Relaxed structures: Pnna GeAsSe(001) on P42/nmc HfO2(100)

1 cell of GeAsSe(001) on 3 of HfO2(100), with [100] along [001]; the film is strained by +4.9% and +1.2% in the plane and −3.2% along its normal. The learned potential PET-MAD placed the film on the substrate, for up to three pairs of terminations. DFT then relaxed up to 6 Å on each side of the interface, with the rest of the substrate held and the rest of the film rigid, and the same atoms of each slab alone.

The interface (16 As, 16 Ge, 33 Hf, 66 O and 16 Se atoms), relaxed in r2SCAN+rVV10:
147
Lattice="0 5.1523 0 -10.6927 0 0 0 0 56" pbc="T T F"
O -8.911 0.911 7.395
O -5.347 0.911 7.395
O -1.782 0.911 7.395
O -8.912 3.343 7.46
O -5.348 3.343 7.46
O -1.783 3.343 7.46
Hf -7.129 2.046 7.735
Hf -3.565 2.046 7.735
Hf -0.001 2.046 7.735
Hf -8.91 4.676 8.999
Hf -5.346 4.676 8.999
Hf -1.782 4.676 8.999
O -10.692 0.693 9.247
O -7.127 0.693 9.247
O -3.563 0.693 9.247
O -7.129 3.313 9.294
O -3.565 3.313 9.294
O -0.001 3.313 9.294
O -8.912 4.135 11.06
O -5.348 4.135 11.06
O -1.784 4.135 11.06
O -8.91 1.568 11.216
O -5.346 1.568 11.216
O -1.782 1.568 11.216
Hf -10.691 2.522 11.226
Hf -7.126 2.522 11.226
Hf -3.562 2.522 11.226
Hf -8.911 0 12.899
Hf -5.346 0 12.899
Hf -1.782 0 12.899
O -7.128 1.038 12.899
O -3.564 1.038 12.899
O 0 1.038 12.899
O -7.128 3.615 12.899
O -3.564 3.615 12.899
O 0 3.615 12.899
O -8.911 1.538 14.681
O -5.346 1.538 14.681
O -1.782 1.538 14.681
Hf -7.128 2.576 14.681
Hf -3.564 2.576 14.681
Hf 0 2.576 14.681
O -8.911 4.114 14.681
O -5.346 4.114 14.681
O -1.782 4.114 14.681
Hf -8.911 0 16.464
Hf -5.346 0 16.464
Hf -1.782 0 16.464
O -7.128 1.038 16.464
O -3.564 1.038 16.464
O 0 1.038 16.464
O -7.128 3.615 16.464
O -3.564 3.615 16.464
O 0 3.615 16.464
O -8.911 1.538 18.246
O -5.346 1.538 18.246
O -1.782 1.538 18.246
Hf -7.128 2.576 18.246
Hf -3.564 2.576 18.246
Hf 0 2.576 18.246
O -8.911 4.114 18.246
O -5.346 4.114 18.246
O -1.782 4.114 18.246
Hf -8.911 0 20.028
Hf -5.346 0 20.028
Hf -1.782 0 20.028
O -7.128 1.038 20.028
O -3.564 1.038 20.028
O 0 1.038 20.028
O -7.128 3.615 20.028
O -3.564 3.615 20.028
O 0 3.615 20.028
O -8.905 1.564 21.724
O -5.348 1.567 21.72
O -1.786 1.566 21.721
Hf -7.125 2.529 21.712
Hf -3.569 2.529 21.719
Hf 0 2.516 21.708
O -8.904 4.133 21.851
O -5.339 4.137 21.865
O -1.792 4.131 21.855
O -10.691 0.76 23.62
O -10.69 3.376 23.608
O -7.124 3.373 23.62
O -3.566 3.369 23.646
O -7.126 0.757 23.686
O -3.57 0.751 23.661
Hf -8.904 4.737 23.873
Hf -5.348 4.738 23.907
Hf -1.785 4.739 23.877
Hf -7.142 2.127 25.205
Hf -3.546 2.103 25.206
Hf -0.001 2.099 25.154
O -8.901 3.402 25.414
O -1.748 3.427 25.442
O -8.947 0.952 25.5
O -5.326 0.98 25.519
O -1.772 0.979 25.466
O -5.381 3.421 25.466
Se -10.579 4.482 27.801
Se -3.38 2.789 28.12
As -7.563 1.754 28.283
As -5.832 5.147 28.262
Ge -1.464 3.587 29.329
Ge -9.472 0.645 29.472
Ge -4.186 1.179 29.725
Ge -6.775 3.501 29.886
As -0.513 1.842 30.86
As -2.289 0.135 30.968
Se -8.573 4.369 31.179
Se -5.198 2.562 31.396
Se -5.138 0.047 33.786
Se -8.43 1.803 33.78
As -2.336 2.654 34.016
As -0.533 4.352 34.013
Ge -6.785 0.925 35.24
Ge -9.448 3.245 35.404
Ge -4.119 3.755 35.408
Ge -1.437 0.924 35.586
As -5.882 2.646 36.805
As -7.684 4.358 36.808
Se -3.083 0.017 37.039
Se -10.486 1.833 37.037
Se -3.078 2.596 39.509
Se -10.477 4.401 39.513
As -5.873 0.071 39.733
As -7.683 1.78 39.742
Ge -1.431 3.494 40.963
Ge -9.438 0.659 41.147
Ge -4.112 1.177 41.138
Ge -6.77 3.501 41.302
As -2.338 0.065 42.538
As -0.534 1.76 42.529
Se -5.129 2.618 42.762
Se -8.416 4.37 42.766
Se -5.09 0.051 45.267
Se -8.462 1.787 45.265
As -2.331 2.646 45.564
As -0.534 4.346 45.566
Ge -6.778 0.918 46.69
Ge -9.451 3.217 46.921
Ge -4.109 3.771 46.925
Ge -1.435 0.92 47.136
As -5.894 2.64 48.268
As -7.666 4.347 48.264
Se -3.081 0.009 48.581
Se -10.483 1.828 48.581

The strained slab of Pnna GeAsSe(001) alone (16 As, 16 Ge and 16 Se atoms), relaxed in r2SCAN+rVV10:
48
Lattice="0 5.1523 0 -10.6927 0 0 0 0 34.56" pbc="T T F"
Se -3.099 2.621 6.974
Se -10.468 4.414 6.976
As -5.895 0.091 7.275
As -7.672 1.792 7.275
Ge -1.438 3.518 8.417
Ge -9.455 0.672 8.628
Ge -4.112 1.212 8.627
Ge -6.784 3.518 8.852
As -2.334 0.092 9.994
As -0.54 1.791 9.992
Se -5.097 2.645 10.276
Se -8.472 4.389 10.275
Se -5.138 0.06 12.793
Se -8.431 1.816 12.787
As -2.337 2.667 13.023
As -0.533 4.364 13.019
Ge -6.785 0.938 14.247
Ge -9.448 3.258 14.411
Ge -4.119 3.767 14.415
Ge -1.438 0.937 14.593
As -5.882 2.659 15.812
As -7.685 4.37 15.815
Se -3.084 0.03 16.046
Se -10.487 1.845 16.044
Se -3.078 2.608 18.516
Se -10.478 4.414 18.52
As -5.873 0.084 18.74
As -7.683 1.792 18.749
Ge -1.432 3.507 19.97
Ge -4.112 1.189 20.145
Ge -9.439 0.671 20.154
Ge -6.771 3.514 20.309
As -2.338 0.077 21.544
As -0.535 1.772 21.536
Se -5.129 2.631 21.769
Se -8.416 4.383 21.773
Se -5.09 0.064 24.274
Se -8.463 1.8 24.272
As -2.332 2.658 24.571
As -0.534 4.359 24.573
Ge -6.778 0.931 25.697
Ge -9.451 3.229 25.928
Ge -4.109 3.784 25.932
Ge -1.435 0.933 26.142
As -5.895 2.653 27.275
As -7.667 4.36 27.271
Se -3.081 0.022 27.588
Se -10.483 1.84 27.588
